Relaxed structures from a DFT study of interstitial O in a stack of amorphous HfO2 between TiN(001) electrodes with 5.2 more O per nm²

They can include metastable forms and reference structures, such as a clean host or a free molecule. Learned potentials proposed many of the starting structures, and made any amorphous part.

A periodic cell (Hf53N65O118Ti65), relaxed in r2SCAN:
301
Lattice="10.79 0 0 0 10.79 0 0.7237 -0.3621 28.615" pbc="T T T"
Ti 10.026 3.14 0.04
Ti 2.45 8.192 0.036
N 2.079 10.244 0.036
Ti 4.314 10.687 0.035
N 3.859 1.922 0.109
N 9.637 5.223 0.071
N 2.97 6.068 0.099
N 7.171 6.889 0.132
N 8.824 9.377 0.125
N 6.317 0.271 0.192
N 10.391 1.093 0.223
N 7.933 2.732 0.203
N 1.317 3.558 0.193
N 5.504 4.402 0.165
N 0.483 7.738 0.166
N 4.736 8.582 0.175
Ti 6.356 0.288 2.23
N 8.381 0.666 2.227
Ti 10.405 1.046 2.239
N 1.738 1.499 2.179
Ti 3.872 1.927 2.224
N 5.901 2.327 2.235
Ti 7.929 2.728 2.227
N 10.034 3.159 2.193
Ti 1.345 3.558 2.249
N 3.413 3.99 2.176
Ti 5.496 4.378 2.224
N 7.567 4.817 2.192
Ti 9.63 5.248 2.245
N 0.913 5.65 2.186
Ti 2.981 6.059 2.217
N 5.077 6.485 2.186
Ti 7.179 6.895 2.237
N 9.217 7.31 2.193
Ti 0.458 7.757 2.221
N 2.569 8.157 2.163
Ti 4.681 8.572 2.203
N 6.749 8.977 2.195
Ti 8.832 9.392 2.218
N 0.076 9.808 2.247
Ti 2.097 10.234 2.21
N 4.234 10.638 2.175
Ti 1.745 1.498 4.314
N 3.826 1.914 4.335
Ti 10.043 3.151 4.316
N 1.335 3.575 4.346
Ti 3.417 3.98 4.312
N 5.486 4.397 4.331
Ti 7.565 4.811 4.337
N 9.636 5.237 4.329
Ti 0.915 5.649 4.318
N 2.994 6.063 4.309
Ti 5.07 6.48 4.335
N 7.15 6.897 4.318
N 0.502 7.731 4.335
Ti 2.585 8.153 4.322
N 4.655 8.562 4.317
Ti 6.726 8.98 4.338
N 8.803 9.391 4.342
N 2.161 10.222 4.319
Ti 4.235 10.638 4.296
N 6.315 0.257 4.355
Ti 8.387 0.672 4.373
N 10.459 1.086 4.355
Ti 5.904 2.32 4.363
N 7.971 2.74 4.35
Ti 9.222 7.319 4.359
Ti 10.871 9.816 4.381
Ti 1.348 3.564 6.438
Ti 5.491 4.351 6.429
Ti 9.655 5.21 6.434
Ti 2.977 6.03 6.407
N 5.073 6.47 6.443
Ti 7.165 6.903 6.408
Ti 0.507 7.739 6.444
Ti 4.657 8.596 6.417
Ti 2.196 10.251 6.442
N 4.242 10.636 6.445
Ti 6.288 0.259 6.481
N 8.388 0.672 6.508
Ti 10.477 1.112 6.46
N 1.754 1.51 6.484
Ti 3.82 1.908 6.467
N 5.902 2.315 6.502
Ti 7.987 2.724 6.465
N 10.058 3.16 6.468
N 3.416 3.978 6.468
N 7.568 4.814 6.475
N 0.921 5.649 6.471
N 9.226 7.323 6.494
N 2.583 8.146 6.467
N 6.719 8.976 6.497
Ti 8.773 9.415 6.459
N 10.885 9.814 6.508
N 2.982 6.028 8.45
N 10.508 1.108 8.529
N 3.809 1.92 8.51
N 7.97 2.749 8.515
N 5.531 4.362 8.52
N 9.623 5.243 8.479
Ti 5.089 6.428 8.52
N 7.157 6.891 8.46
N 4.632 8.552 8.522
N 2.193 10.24 8.503
N 6.302 0.243 8.584
N 1.361 3.577 8.557
N 0.527 7.763 8.552
Ti 2.634 8.138 8.618
N 8.773 9.391 8.559
Ti 7.614 4.83 8.684
Ti 0.94 5.631 8.723
Ti 9.181 7.361 8.65
Ti 10.925 9.851 8.665
Ti 8.399 0.662 8.823
Ti 1.749 1.532 8.847
Ti 5.921 2.314 8.818
Ti 6.643 8.929 8.792
Ti 10.049 3.16 8.891
Ti 3.402 3.98 8.865
Ti 4.213 -0.087 9.017
O 5.029 6.149 10.357
O 0.665 5.796 10.496
O 2.654 7.974 10.506
O 0.268 9.815 10.534
O 8.618 0.833 10.554
O 5.693 2.431 10.613
O 9.95 3.417 10.601
O 3.677 3.849 10.65
O 7.628 4.92 10.58
O 9.322 7.373 10.568
O 6.379 8.536 10.613
O 4.143 0.215 10.722
O 1.853 1.487 10.723
Hf 5.767 4.431 11.31
Hf 0.646 7.857 11.276
Hf 9.63 5.244 11.601
Hf 4.387 7.615 11.599
Hf 3.753 2.016 11.945
Hf 7.95 8.43 11.931
Hf 0.994 0.203 12.099
O 7.37 10.389 12.401
Hf 8.446 1.343 12.475
O 7.303 2.924 12.569
O 5.504 6.1 12.72
O 10.913 6.572 12.708
O 9.744 8.922 12.693
O 1.602 9.122 12.658
O 8.316 6.491 12.828
O 3.01 6.817 12.892
O 10.444 1.383 12.99
O 2.395 3.447 13.031
O 4.85 3.642 13.02
O 4.538 9.019 12.992
O 2.559 0.844 13.181
O 10.016 4.179 13.192
O 4.989 1.145 13.585
O 6.998 8.294 13.747
Hf 3.392 5.118 13.891
Hf 6.11 10.133 14.022
Hf 0.691 3.302 14.14
Hf 9.78 7.47 14.144
Hf 2.834 8.61 14.26
Hf 6.304 2.787 14.409
Hf 6.649 6.324 14.427
O 7.543 1.084 14.462
O 7.389 4.485 14.721
O 1.652 4.953 14.985
O 0.823 7.801 14.994
Hf 3.329 0.942 15.2
O 4.903 5.259 15.229
O 4.399 9.855 15.272
O 1.897 10.129 15.271
O 8.565 6.492 15.543
O 9.293 8.905 15.524
O 1.733 2.118 15.604
O 3.225 7.092 15.58
O 10.19 3.334 15.839
O 10.145 0.672 15.875
O 4.769 2.397 15.861
O 6.862 9.937 15.999
O 6.197 7.341 16.207
Hf 11.039 9.574 16.321
O 7.396 2.71 16.425
Hf 8.722 4.54 16.365
Hf 8.241 0.735 16.507
Hf 1.415 6.488 16.568
Hf 7.919 8.226 17.032
Hf 4.589 6.371 17.095
O 3.556 0.417 17.238
Hf 11.188 2.013 17.171
O 10.505 5.553 17.182
Hf 5.096 9.815 17.296
O 0.706 8.061 17.563
Hf 5.67 2.724 17.671
O 5.797 4.731 17.798
O 4.127 8.214 17.844
O 9.035 9.891 17.766
O 0.817 0.088 17.897
O 6.477 0.791 17.858
O 2.777 5.75 17.908
O 9.364 1.7 18.111
O 8.448 4.314 18.33
O 8.185 6.671 18.257
O 6.581 8.95 18.512
O 1.8 2.264 18.645
Hf 2.703 0.46 19.113
Hf 9.973 5.951 19.099
O 4.543 2.001 19.226
O 10.701 3.934 19.426
O 4.968 6.39 19.389
Hf 10.113 10.438 19.442
O 4.577 10.221 19.476
O 6.813 2.911 19.635
Hf 6.894 5.379 19.552
Hf 8.904 2.846 19.831
O 9.741 8.23 19.849
Hf 6.385 0.527 19.9
O 1.012 6.494 19.955
O 1.357 9.922 20.038
Hf 2.981 6.046 20.056
Hf 5.287 8.309 20.172
O 8.378 0.681 20.306
O 3.026 4.057 20.397
O 10.638 1.474 20.456
O 7.168 7.211 20.527
Hf 1.267 2.968 20.581
O 8.709 5.047 20.617
O 3.117 7.989 20.773
O 2.703 1.428 20.976
Hf 4.662 2.953 21.055
Hf 0.849 8.268 21.055
O 6.573 9.653 21.201
O 5.761 4.665 21.353
O 5.771 1.337 21.622
Hf 8.523 8.214 21.637
O 10.087 9.815 21.558
O 8.978 2.875 21.947
O 10.076 7.008 22.012
O 0.657 4.303 22.079
O 5.269 7.476 22.137
O 2.987 5.941 22.201
Hf 9.63 0.957 22.338
O 4.012 10.062 22.493
Hf 9.515 4.993 22.607
O 3.812 2.627 22.901
Hf 6.02 -0.185 23.035
Hf 2.781 0.792 22.99
O 0.745 1.474 22.966
O 7.869 6.315 23.032
O 1.449 8.38 23.003
O 8.139 10.409 23.04
Hf 6.022 5.736 23.106
Hf 3.52 7.873 23.08
Hf 1.927 4.93 23.59
O 6.535 1.398 24.229
O 6.375 3.992 24.229
O 10.885 5.828 24.222
O 9.21 4.005 24.389
O 1.657 -0.109 24.547
O 9.383 1.246 24.509
O 3.713 4.521 24.487
O 4.984 6.772 24.548
O 9.647 8.787 24.525
O 6.564 9.28 24.514
O 2.408 6.704 24.667
O 3.952 9.013 24.729
O 3.859 0.994 24.804
O 1.113 3.411 24.807
Hf 11.309 7.814 24.812
Hf 4.76 2.803 24.92
Hf 11.346 1.512 25.204
Hf 7.818 2.702 25.165
Hf 8.385 10.126 25.168
Hf 10.434 4.656 25.968
Hf 5.548 8.279 25.963
Hf 2.995 10.14 26.037
Hf 3.679 5.765 26.119
O 1.26 8.918 26.399
O 6.177 2.576 26.483
O 10.171 6.723 26.581
O 10.116 -0.233 26.7
O 7.99 1.008 26.684
O 4.033 3.751 26.745
O 8.431 4.236 26.718
O 7.509 8.784 26.733
O 2.054 1.089 26.786
O 10.582 2.711 26.791
O 1.665 5.255 26.751
O 5.682 6.263 26.803
O 4.96 10.138 26.808
O 3.588 7.783 26.85
Ti 11.338 9.579 28.045
Ti 6.671 1.934 28.123
Ti 9.061 0.408 28.197
Ti 9.982 6.904 28.385
Ti 8.25 4.438 28.514
Ti 2.393 1.168 28.602
Ti 4.152 3.579 28.562
Ti 1.647 5.241 28.59
Ti 5.856 6.124 28.601
Ti 7.512 8.615 28.559

A periodic cell (Hf53N65O119Ti65), relaxed in HSE06:
302
Lattice="10.79 0 0 0 10.79 0 0.7237 -0.3621 28.615" pbc="T T T"
Ti 1.639 1.524 0.017
Ti 10.008 3.145 0.043
Ti 5.114 6.474 0.013
Ti 2.415 8.176 0.045
N 3.843 1.912 0.134
N 9.636 5.207 0.119
N 2.961 6.053 0.143
N 2.082 10.235 0.081
Ti 4.302 10.667 0.054
N 6.296 0.26 0.217
N 7.921 2.733 0.223
N 1.311 3.538 0.214
N 5.488 4.403 0.183
N 7.148 6.88 0.163
N 0.482 7.713 0.195
N 4.736 8.585 0.212
N 8.805 9.348 0.166
N 10.364 1.087 0.252
Ti 6.35 0.323 2.249
N 8.365 0.664 2.225
N 1.722 1.486 2.188
Ti 3.897 1.92 2.24
N 5.895 2.326 2.217
N 10.03 3.159 2.211
N 3.394 3.984 2.181
Ti 5.455 4.333 2.247
N 7.56 4.817 2.2
N 0.909 5.638 2.196
Ti 2.94 6.061 2.249
N 5.059 6.487 2.206
N 9.204 7.295 2.195
Ti 0.424 7.765 2.248
N 2.559 8.158 2.174
Ti 4.688 8.595 2.232
N 6.737 8.968 2.212
Ti 8.832 9.347 2.239
N 0.06 9.809 2.249
Ti 2.072 10.223 2.233
N 4.225 10.632 2.185
Ti 10.364 1.012 2.256
Ti 7.882 2.757 2.253
Ti 1.371 3.537 2.277
Ti 9.655 5.277 2.274
Ti 7.199 6.862 2.265
N 10.45 1.085 4.347
Ti 1.691 1.526 4.311
N 3.811 1.917 4.327
N 7.963 2.737 4.344
Ti 10.029 3.117 4.324
N 1.324 3.579 4.348
Ti 3.409 4.01 4.312
N 5.482 4.402 4.327
Ti 7.555 4.812 4.332
N 9.62 5.233 4.329
Ti 0.907 5.614 4.315
N 2.99 6.058 4.314
Ti 5.069 6.521 4.328
N 7.138 6.902 4.318
N 0.497 7.729 4.338
Ti 2.625 8.129 4.327
N 4.641 8.565 4.32
Ti 6.669 8.976 4.34
N 8.792 9.396 4.343
N 2.153 10.223 4.318
Ti 4.204 10.6 4.298
N 6.303 0.253 4.351
Ti 8.412 0.681 4.365
Ti 5.916 2.309 4.357
Ti 9.186 7.33 4.358
Ti 10.887 9.853 4.379
Ti 10.453 1.087 6.435
Ti 3.834 1.902 6.445
Ti 7.951 2.759 6.435
N 10.051 3.164 6.442
Ti 1.375 3.55 6.416
Ti 5.446 4.317 6.397
Ti 9.679 5.265 6.409
Ti 2.933 6.045 6.381
N 5.064 6.473 6.426
Ti 7.196 6.879 6.379
Ti 0.47 7.76 6.423
Ti 4.653 8.632 6.392
Ti 8.778 9.384 6.437
Ti 2.18 10.27 6.419
N 4.236 10.636 6.436
Ti 6.283 0.3 6.461
N 8.379 0.681 6.485
N 1.741 1.511 6.464
N 5.896 2.322 6.493
N 3.401 3.983 6.457
N 7.56 4.82 6.457
N 0.92 5.651 6.464
N 9.218 7.329 6.494
N 2.58 8.156 6.458
N 6.713 8.978 6.475
N 10.875 9.825 6.502
N 9.617 5.261 8.438
N 2.974 6.041 8.422
N 7.155 6.9 8.429
N 6.294 0.259 8.544
N 10.496 1.109 8.505
N 3.795 1.936 8.48
N 7.966 2.767 8.468
N 1.355 3.585 8.53
N 5.519 4.375 8.461
Ti 5.086 6.429 8.511
N 0.523 7.773 8.511
N 4.631 8.556 8.495
N 8.767 9.4 8.524
N 2.179 10.257 8.481
Ti 2.647 8.131 8.607
Ti 7.611 4.854 8.673
Ti 0.932 5.636 8.707
Ti 9.172 7.376 8.659
Ti 10.943 9.866 8.656
Ti 8.391 0.671 8.808
Ti 5.924 2.344 8.788
Ti 10.034 3.173 8.84
Ti 6.629 8.934 8.763
Ti 1.724 1.549 8.87
Ti 3.402 3.979 8.856
Ti 4.193 -0.045 9.016
O 5.024 6.142 10.306
O 8.538 0.891 10.506
O 5.738 2.476 10.529
O 9.934 3.448 10.522
O 7.638 4.943 10.525
O 0.662 5.808 10.453
O 9.335 7.402 10.523
O 2.661 7.991 10.455
O 0.268 9.808 10.494
O 3.649 3.829 10.611
O 6.432 8.577 10.554
O 4.109 0.279 10.675
O 1.766 1.493 10.702
Hf 5.796 4.414 11.345
Hf 0.662 7.86 11.271
Hf 9.637 5.244 11.623
Hf 4.406 7.603 11.602
Hf 7.978 8.505 11.926
Hf 0.915 0.201 12.113
Hf 3.628 2.115 12.072
O 7.37 10.461 12.382
Hf 8.337 1.461 12.456
O 7.178 3.078 12.543
O 5.592 6.17 12.64
O 9.802 8.923 12.645
O 1.618 9.128 12.632
O 10.927 6.553 12.684
O 8.353 6.545 12.798
O 3.011 6.806 12.807
O 10.286 1.286 12.93
O 4.759 3.728 12.998
O 4.536 9.03 12.958
O 2.333 3.472 13.149
O 9.994 4.099 13.137
O 2.454 0.895 13.192
O 4.9 1.253 13.605
O 7.013 8.373 13.69
Hf 3.319 5.199 13.961
Hf 6.092 10.207 14.007
Hf 9.842 7.507 14.152
Hf 0.61 3.409 14.336
Hf 2.831 8.643 14.255
O 7.457 1.209 14.424
Hf 6.719 6.369 14.352
Hf 6.213 2.928 14.496
O 7.438 4.53 14.698
O 1.562 5.029 15.036
O 0.865 7.829 14.995
O 4.974 5.22 15.134
O 4.381 9.936 15.207
O 1.881 10.17 15.235
Hf 3.277 1.007 15.264
O 3.25 6.967 15.4
O 8.599 6.553 15.49
O 9.328 8.949 15.493
O 1.664 2.169 15.701
O 10.114 0.771 15.922
O 4.711 2.471 15.938
O 6.867 10.004 15.945
O 10.102 3.458 15.972
O 6.239 7.412 16.076
Hf 11.033 9.682 16.323
O 7.336 2.763 16.448
Hf 8.189 0.828 16.515
Hf 8.525 4.689 16.523
Hf 1.45 6.576 16.658
Hf 4.703 6.374 16.986
Hf 7.953 8.232 17.003
O 3.516 0.383 17.229
Hf 5.091 9.806 17.244
Hf 11.122 2.113 17.316
O 10.582 5.628 17.265
O 6.3 4.903 17.43
O 0.829 8.214 17.542
O 4.059 8.211 17.489
O 6.447 0.844 17.829
Hf 5.615 2.853 17.799
O 2.895 5.727 17.829
O 9.044 9.873 17.764
O 0.781 0.148 17.942
O 9.306 1.688 18.15
O 8.282 6.593 18.111
O 6.581 8.941 18.448
O 8.547 4.27 18.471
O 1.835 2.243 18.747
Hf 2.71 0.409 19.121
O 4.783 4.207 19.209
Hf 9.991 5.843 19.169
O 5.096 6.55 19.178
O 4.581 1.729 19.278
O 4.577 10.064 19.434
O 10.725 3.792 19.478
Hf 6.797 5.254 19.51
Hf 10.118 10.346 19.459
O 6.841 2.861 19.634
Hf 6.37 0.46 19.84
O 1.179 6.319 19.847
O 9.853 8.052 19.799
Hf 8.896 2.768 19.903
Hf 3.195 5.802 19.938
O 1.363 9.806 20.02
Hf 5.352 8.273 20.217
O 8.367 0.635 20.311
O 10.633 1.335 20.487
O 7.22 7.134 20.456
Hf 1.24 2.838 20.716
O 8.679 4.954 20.702
O 3.229 7.842 20.664
O 2.898 3.963 20.78
Hf 4.708 2.956 20.924
Hf 0.993 8.076 20.93
O 2.687 1.29 21.019
O 6.652 9.607 21.209
O 5.828 4.665 21.474
O 10.004 9.701 21.528
O 5.834 1.31 21.579
Hf 8.603 8.034 21.563
O 10.2 6.862 21.924
O 9.018 2.773 22.017
O 0.607 4.264 22.15
O 3.001 5.991 22.223
O 5.342 7.451 22.171
Hf 9.668 0.87 22.35
O 4.099 10.013 22.547
Hf 9.523 4.93 22.603
O 3.935 2.493 22.93
O 1.509 8.369 22.929
Hf 6.11 -0.153 22.977
Hf 2.838 0.747 23.002
O 0.802 1.502 22.96
O 7.954 6.388 23.022
Hf 6.113 5.746 23.137
Hf 3.581 7.847 23.076
O 8.161 10.479 23.144
Hf 1.935 4.965 23.549
O 6.502 1.456 24.247
O 6.411 4.038 24.325
O 10.9 5.879 24.266
O 9.213 4.011 24.434
O 3.687 4.486 24.487
O 1.626 -0.129 24.558
O 9.437 1.238 24.579
O 4.999 6.765 24.576
O 9.667 8.777 24.567
O 6.542 9.344 24.574
O 2.425 6.702 24.684
Hf 11.385 7.876 24.719
O 1.111 3.463 24.836
O 3.896 8.977 24.786
O 3.791 1.002 24.918
Hf 4.769 2.77 24.86
Hf 11.384 1.568 25.186
Hf 7.822 2.707 25.19
Hf 8.4 10.111 25.206
Hf 10.446 4.681 25.967
Hf 5.527 8.288 25.965
Hf 3.684 5.745 26.105
Hf 2.977 10.163 26.051
O 1.238 8.924 26.43
O 6.174 2.55 26.527
O 7.993 1.005 26.738
O 10.134 6.695 26.67
O 10.059 -0.296 26.793
O 1.993 1.068 26.847
O 10.595 2.723 26.821
O 4.043 3.753 26.773
O 8.433 4.233 26.767
O 1.672 5.256 26.8
O 7.492 8.756 26.781
O 5.665 6.269 26.853
O 3.575 7.745 26.903
O 4.934 10.123 26.855
Ti 11.276 9.587 28.023
Ti 6.654 1.943 28.129
Ti 9.021 0.417 28.254
Ti 9.98 6.87 28.419
Ti 8.243 4.425 28.533
Ti 4.141 3.578 28.551
Ti 1.648 5.218 28.608
Ti 7.499 8.586 28.579

A periodic cell (Hf53N65O119Ti65), relaxed in HSE06:
302
Lattice="10.79 0 0 0 10.79 0 0.7237 -0.3621 28.615" pbc="T T T"
Ti 1.695 1.512 0.004
Ti 0.952 5.582 0.011
Ti 5.136 6.485 0.002
Ti 10.056 3.139 0.062
N 9.673 5.205 0.129
Ti 2.434 8.158 0.086
N 8.828 9.35 0.137
N 2.096 10.212 0.086
Ti 4.32 10.664 0.054
N 6.318 0.258 0.227
N 3.873 1.914 0.152
N 7.962 2.735 0.244
N 1.347 3.53 0.218
N 5.518 4.418 0.203
N 2.979 6.07 0.153
N 7.176 6.881 0.152
N 0.512 7.687 0.19
N 4.752 8.589 0.198
N 10.428 1.097 0.251
N 8.398 0.654 2.211
N 1.756 1.473 2.194
Ti 3.918 1.922 2.246
N 5.926 2.319 2.203
N 10.063 3.15 2.215
N 3.424 3.977 2.176
Ti 5.48 4.343 2.249
N 7.591 4.812 2.201
N 0.937 5.628 2.203
N 5.085 6.483 2.206
N 9.232 7.288 2.189
N 2.58 8.148 2.178
Ti 4.719 8.576 2.236
N 6.765 8.96 2.203
Ti 8.861 9.337 2.232
N 0.087 9.796 2.249
Ti 2.095 10.224 2.235
N 4.25 10.622 2.188
Ti 6.38 0.301 2.254
Ti 10.405 0.992 2.252
Ti 7.918 2.751 2.264
Ti 1.405 3.513 2.281
Ti 9.682 5.274 2.274
Ti 2.973 6.039 2.256
Ti 7.227 6.864 2.26
Ti 0.44 7.763 2.251
N 6.33 0.238 4.35
N 10.481 1.067 4.344
Ti 1.727 1.502 4.314
N 3.84 1.898 4.331
N 7.99 2.719 4.346
Ti 10.051 3.113 4.328
Ti 3.437 3.999 4.307
N 5.51 4.388 4.332
Ti 7.587 4.779 4.332
N 9.646 5.216 4.329
Ti 0.93 5.603 4.317
N 3.017 6.044 4.321
Ti 5.089 6.517 4.328
N 7.161 6.886 4.314
N 0.523 7.71 4.335
Ti 2.654 8.114 4.319
N 4.669 8.549 4.322
Ti 6.691 8.973 4.332
N 8.818 9.38 4.334
N 2.179 10.203 4.322
Ti 4.23 10.574 4.3
Ti 8.435 0.678 4.36
Ti 5.947 2.283 4.35
N 1.353 3.562 4.351
Ti 9.214 7.301 4.356
Ti 0.127 9.822 4.378
Ti 10.479 1.051 6.433
Ti 3.86 1.89 6.447
Ti 7.97 2.732 6.429
N 10.077 3.14 6.438
Ti 1.41 3.513 6.419
Ti 5.467 4.303 6.403
Ti 9.698 5.247 6.407
Ti 2.967 6.014 6.386
N 5.086 6.451 6.433
Ti 7.213 6.861 6.378
Ti 0.495 7.746 6.42
Ti 4.676 8.595 6.396
Ti 8.805 9.357 6.43
Ti 2.205 10.251 6.422
N 4.263 10.612 6.435
Ti 6.313 0.27 6.455
N 8.404 0.657 6.477
N 1.768 1.484 6.466
N 5.921 2.298 6.487
N 3.427 3.96 6.457
N 7.583 4.795 6.455
N 0.944 5.626 6.46
N 9.242 7.303 6.489
N 2.604 8.13 6.459
N 6.736 8.955 6.463
N 10.903 9.8 6.501
N 9.633 5.236 8.432
N 2.994 6.012 8.421
N 7.176 6.864 8.423
N 6.324 0.233 8.538
N 10.521 1.071 8.499
N 3.818 1.903 8.48
N 7.986 2.73 8.469
N 1.386 3.551 8.522
N 5.542 4.345 8.459
Ti 5.107 6.413 8.54
N 0.544 7.738 8.506
N 4.65 8.525 8.488
N 8.8 9.372 8.506
N 2.205 10.219 8.487
Ti 9.19 7.334 8.64
Ti 10.958 9.823 8.646
Ti 7.621 4.812 8.67
Ti 0.957 5.608 8.695
Ti 2.668 8.096 8.65
Ti 8.421 0.643 8.813
Ti 5.945 2.304 8.8
Ti 10.062 3.139 8.805
Ti 6.669 8.916 8.767
Ti 1.75 1.503 8.88
Ti 3.429 3.945 8.869
Ti 4.222 -0.094 8.999
O 5.002 6.085 10.316
O 0.673 5.766 10.441
O 8.582 0.827 10.518
O 5.737 2.426 10.538
O 9.984 3.418 10.474
O 7.651 4.882 10.528
O 9.333 7.352 10.514
O 2.654 7.89 10.489
O 6.519 8.559 10.504
O 0.29 9.746 10.492
O 3.666 3.771 10.617
O 4.142 0.228 10.66
O 1.777 1.414 10.703
Hf 0.635 7.791 11.27
Hf 5.807 4.383 11.389
Hf 9.619 5.217 11.564
Hf 4.315 7.379 11.769
Hf 7.962 8.401 11.947
Hf 3.711 2.014 12.031
Hf 0.933 0.086 12.109
O 7.341 10.351 12.36
Hf 8.358 1.321 12.478
O 7.207 2.909 12.556
O 5.764 6.13 12.586
O 9.78 8.876 12.65
O 10.907 6.503 12.676
O 1.604 8.996 12.679
O 8.384 6.486 12.819
O 10.371 1.27 12.951
O 4.802 3.673 13.023
O 9.889 4 13.024
O 3.066 6.523 12.976
O 4.502 8.874 13.034
O 2.521 0.698 13.128
O 2.394 3.271 13.158
O 4.933 1.134 13.542
O 7.035 8.296 13.762
Hf 6.096 10.097 14.019
Hf 0.544 3.224 14.079
Hf 9.806 7.42 14.169
Hf 3.279 4.915 14.262
Hf 2.783 8.556 14.348
O 7.46 1.016 14.409
Hf 6.725 6.302 14.436
Hf 6.299 2.8 14.501
O 7.453 4.456 14.661
O 1.234 4.981 14.771
Hf 3.284 0.887 15.112
O 5.063 5.321 15.116
O 0.809 7.756 15.099
O 4.381 9.9 15.247
O 1.866 10.039 15.381
O 1.675 2.058 15.527
O 8.639 6.407 15.548
O 3.137 6.925 15.498
O 9.258 8.859 15.509
O 4.603 2.473 15.708
O 10.114 3.175 15.744
O 10.101 0.556 15.945
O 6.844 9.92 15.994
O 7.472 2.655 16.269
O 6.252 7.214 16.255
Hf 8.672 4.403 16.378
Hf 10.937 9.442 16.446
O 3.035 4.571 16.467
Hf 1.341 6.229 16.531
Hf 8.137 0.766 16.561
Hf 11.155 1.949 17.079
Hf 4.482 6.355 17.053
Hf 7.899 8.172 17.077
O 3.624 0.668 17.211
O 10.505 5.242 17.208
Hf 5.15 9.921 17.314
Hf 3.973 3.114 17.546
O 11.016 7.711 17.61
O 4.097 8.335 17.551
O 9.079 9.822 17.849
O 0.839 0.09 17.899
O 6.614 0.702 17.975
O 5.334 4.568 17.958
O 2.604 6.315 18.107
O 9.4 1.689 18.176
O 8.243 4.239 18.339
O 8.18 6.627 18.304
O 1.98 2.346 18.428
O 6.53 8.835 18.468
Hf 2.674 0.377 19.077
Hf 10.056 6.076 19.053
O 4.575 2.114 19.281
O 5.008 6.556 19.347
Hf 10.064 -0.15 19.45
O 4.566 10.3 19.41
O 10.722 4.001 19.465
Hf 6.861 5.392 19.546
Hf 6.299 0.899 19.908
Hf 8.903 2.96 19.875
O 3.076 4.182 20.009
O 1.258 9.893 19.963
O 6.794 3.065 20.076
Hf 3.01 6.243 20.062
O 9.693 8.048 20.081
O 0.983 6.552 20.195
Hf 5.382 8.438 20.22
O 8.336 0.895 20.397
O 10.662 1.611 20.47
Hf 1.365 3.075 20.553
O 8.773 5.186 20.632
O 7.159 7.301 20.594
O 2.538 1.313 20.826
O 3.212 8.125 20.813
Hf 4.644 3.208 20.994
Hf 0.765 8.351 21.109
O 6.502 9.918 21.2
O 5.683 4.895 21.417
O 10.006 9.935 21.473
Hf 8.482 8.279 21.724
O 5.397 1.518 21.79
O 9.012 2.982 22.028
O 0.636 4.335 22.033
O 3.038 6.009 22.201
O 5.359 7.616 22.247
Hf 9.576 1.018 22.358
O 3.013 3.092 22.415
O 10.171 7.346 22.5
O 3.966 10.085 22.502
Hf 9.533 4.95 22.635
Hf 2.776 0.902 22.852
O 0.688 1.376 23.034
O 1.535 8.589 23.006
Hf 5.902 -0.036 23.074
O 7.927 6.342 23.05
Hf 3.545 7.946 23.068
O 8.131 10.399 23.058
Hf 6.058 5.838 23.155
Hf 2.066 4.759 23.452
O 4.183 1.32 24.248
O 10.945 5.694 24.204
O 6.757 1.397 24.341
O 6.475 4.026 24.294
O 9.273 3.98 24.443
Hf 11.174 7.721 24.437
O 3.864 4.508 24.465
O 1.923 0.05 24.593
O 9.425 1.253 24.578
O 2.386 6.679 24.623
O 4.995 6.822 24.607
O 6.504 9.392 24.567
O 9.634 8.884 24.715
O 1.208 3.373 24.847
O 3.972 9.065 24.76
Hf 4.964 2.916 25.076
Hf 11.415 1.504 25.201
Hf 8.316 10.216 25.173
Hf 7.947 2.704 25.273
Hf 10.531 4.639 25.974
Hf 5.543 8.324 25.983
Hf 3.639 5.812 26.068
Hf 2.903 9.948 26.128
O 1.163 8.908 26.385
O 6.26 2.599 26.605
O 10.139 6.636 26.633
O 10.13 -0.188 26.801
O 2.191 1.042 26.82
O 8.025 1.019 26.793
O 10.639 2.699 26.832
O 4.063 3.808 26.796
O 8.505 4.245 26.788
O 1.697 5.239 26.802
O 7.479 8.797 26.778
O 4.894 10.17 26.85
O 5.645 6.283 26.853
O 3.552 7.811 26.876
Ti 11.272 9.582 27.976
Ti 6.712 1.926 28.234
Ti 9.072 0.423 28.282
Ti 10.005 6.852 28.378
Ti 4.176 3.584 28.59
Ti 8.275 4.43 28.55
Ti 7.52 8.599 28.568
